Relaxed surfaces of Zr5C3N2 (R-3m)

Miller indices refer to the conventional cell with roughly a = 3.3 Å, c = 40.4 Å. A slab's termination, or an adsorbate's site, needn't be the most stable one. Unless it was free, the lattice is the bulk crystal's, which may come from another functional.

A (1 0 -1 10) slab with N added as an adsorbate (C24N17Zr40), relaxed in RPBE with the first 40 atoms held:
81
Lattice="6.6297 0 0 0 16.5968 0 0 0 22.0863" pbc="T T F"
C 0 6.693 6.23
C 3.315 6.693 6.23
N 0 0.014 6.302
N 3.315 0.014 6.302
C 0 3.291 6.285
C 3.315 3.291 6.285
Zr 1.657 5.01 6.344
Zr 4.972 5.01 6.344
N 0 10.024 6.31
N 3.315 10.024 6.31
C 0 13.291 6.298
C 3.315 13.291 6.298
Zr 1.657 1.687 6.41
Zr 4.972 1.687 6.41
Zr 1.657 8.317 6.368
Zr 4.972 8.317 6.368
Zr 1.657 11.656 6.425
Zr 4.972 11.656 6.425
Zr 1.657 14.954 6.391
Zr 4.972 14.954 6.391
N 1.657 1.684 8.553
N 4.972 1.684 8.553
Zr 0 3.378 8.63
Zr 3.315 3.378 8.63
C 1.657 4.978 8.587
C 4.972 4.978 8.587
Zr 0 6.666 8.634
Zr 3.315 6.666 8.634
C 1.657 8.351 8.578
C 4.972 8.351 8.578
N 1.657 11.644 8.57
N 4.972 11.644 8.57
C 1.657 14.958 8.586
C 4.972 14.958 8.586
Zr 0 9.95 8.657
Zr 3.315 9.95 8.657
Zr 0 13.338 8.667
Zr 3.315 13.338 8.667
Zr 0 16.59 8.655
Zr 3.315 16.59 8.655
Zr 4.972 1.649 10.921
Zr 1.657 1.65 10.912
Zr 1.657 5.033 10.921
Zr 4.972 5.037 10.926
Zr 1.657 8.313 10.944
Zr 4.972 8.31 10.935
Zr 1.657 14.99 10.947
Zr 4.972 14.988 10.939
C 0.003 0.033 10.997
C 3.312 0.033 10.997
N 3.317 3.342 11.014
N 6.627 3.342 11.014
C 0.001 6.629 11.004
C 3.313 6.629 11.004
C 3.322 9.998 11.003
C 6.623 9.998 11.003
Zr 1.657 11.625 11.043
Zr 4.972 11.617 10.961
N 3.334 13.312 11.018
N 6.611 13.312 11.018
Zr 0.01 0.048 13.19
Zr 3.305 0.048 13.19
Zr 0.001 3.333 13.16
Zr 3.314 3.333 13.16
Zr 0.007 6.653 13.211
Zr 3.308 6.653 13.211
Zr 3.356 9.924 13.236
Zr 6.589 9.924 13.236
C 1.657 11.674 13.225
Zr 3.337 13.321 13.243
Zr 6.607 13.321 13.243
N 1.657 15.039 13.248
C 1.657 1.701 13.284
C 4.972 1.7 13.288
N 1.657 4.962 13.28
N 4.972 4.962 13.277
C 4.972 8.295 13.345
C 4.972 11.701 13.301
N 4.972 14.931 13.292
C 1.657 8.283 13.37
N 1.657 12.253 14.435

A (1 0 -1 10) slab with N added as an adsorbate (C24N17Zr40), relaxed in RPBE with the first 40 atoms held:
81
Lattice="6.6297 0 0 0 16.5968 0 0 0 22.0863" pbc="T T F"
C 0 6.693 6.23
C 3.315 6.693 6.23
N 0 0.014 6.302
N 3.315 0.014 6.302
C 0 3.291 6.285
C 3.315 3.291 6.285
Zr 1.657 5.01 6.344
Zr 4.972 5.01 6.344
N 0 10.024 6.31
N 3.315 10.024 6.31
C 0 13.291 6.298
C 3.315 13.291 6.298
Zr 1.657 1.687 6.41
Zr 4.972 1.687 6.41
Zr 1.657 8.317 6.368
Zr 4.972 8.317 6.368
Zr 1.657 11.656 6.425
Zr 4.972 11.656 6.425
Zr 1.657 14.954 6.391
Zr 4.972 14.954 6.391
N 1.657 1.684 8.553
N 4.972 1.684 8.553
Zr 0 3.378 8.63
Zr 3.315 3.378 8.63
C 1.657 4.978 8.587
C 4.972 4.978 8.587
Zr 0 6.666 8.634
Zr 3.315 6.666 8.634
C 1.657 8.351 8.578
C 4.972 8.351 8.578
N 1.657 11.644 8.57
N 4.972 11.644 8.57
C 1.657 14.958 8.586
C 4.972 14.958 8.586
Zr 0 9.95 8.657
Zr 3.315 9.95 8.657
Zr 0 13.338 8.667
Zr 3.315 13.338 8.667
Zr 0 16.59 8.655
Zr 3.315 16.59 8.655
Zr 4.972 1.665 10.926
Zr 1.657 5.031 10.941
Zr 4.972 5.024 10.938
Zr 1.657 8.32 10.941
Zr 4.972 8.317 10.949
Zr 1.657 14.987 10.926
Zr 4.972 14.973 10.908
C 3.324 0.018 11.006
C 6.621 0.019 11.006
Zr 1.657 1.679 11.021
N 3.332 3.348 10.997
N 6.613 3.348 10.998
C 0.001 6.637 11.002
C 3.314 6.637 11.002
C 3.316 10.009 10.997
C 6.628 10.009 10.997
Zr 1.657 11.605 10.956
Zr 4.972 11.604 10.961
N 0.004 13.294 11.035
N 3.31 13.294 11.035
C 1.657 1.69 13.201
Zr 3.321 3.347 13.24
Zr 6.623 3.347 13.241
N 1.657 5.028 13.241
Zr 0.009 6.68 13.21
Zr 3.306 6.68 13.21
Zr 0.001 9.971 13.241
Zr 3.314 9.971 13.241
Zr 0.007 13.288 13.176
Zr 3.308 13.288 13.176
Zr 3.364 16.582 13.184
Zr 6.58 16.581 13.184
C 4.972 1.689 13.287
N 4.972 4.931 13.287
C 1.657 11.69 13.303
C 4.972 11.698 13.297
N 1.657 14.96 13.295
N 4.972 14.988 13.287
C 1.657 8.298 13.353
C 4.972 8.299 13.359
N 1.655 2.252 14.434
